Relaxed crystal structures

K4CaU3O12 (Im-3m), relaxed in PBE:
{"group": "Im-3m", "cell": {"a": 8.673}, "sites": [["K", "8c", 0.25, 0.25, 0.25], ["Ca", "2a", 0, 0, 0], ["U", "6b", 0, 0.5, 0.5], ["O", "12d", 0.25, 0, 0.5], ["O", "12e", 0.2737, 0, 0]]}

USi2 (I41/amd), relaxed in PBE:
{"group": "I4_1/amd", "origin": 1, "cell": {"a": 3.906, "c": 14.199}, "sites": [["U", "4a", 0, 0, 0], ["Si", "8e", 0, 0, 0.4181]]}

UBeSi (P63/mmc), relaxed in PBE:
{"group": "P6_3/mmc", "cell": {"a": 3.798, "c": 8.076}, "sites": [["U", "2a", 0, 0, 0], ["Be", "2c", "1/3", "2/3", 0.25], ["Si", "2d", "1/3", "2/3", 0.75]]}

ThBeSi (P63/mmc), relaxed in PBE:
{"group": "P6_3/mmc", "cell": {"a": 3.921, "c": 8.543}, "sites": [["Th", "2a", 0, 0, 0], ["Be", "2c", "1/3", "2/3", 0.25], ["Si", "2d", "1/3", "2/3", 0.75]]}

YUO4 (Fddd), relaxed in PBE:
{"group": "Fddd", "origin": 2, "cell": {"a": 7.342, "b": 7.941, "c": 10.718}, "sites": [["Y", "8a", 0.125, 0.125, 0.125], ["U", "8b", 0.125, 0.125, 0.625], ["O", "32h", 0.1048, 0.3657, 0.9998]]}
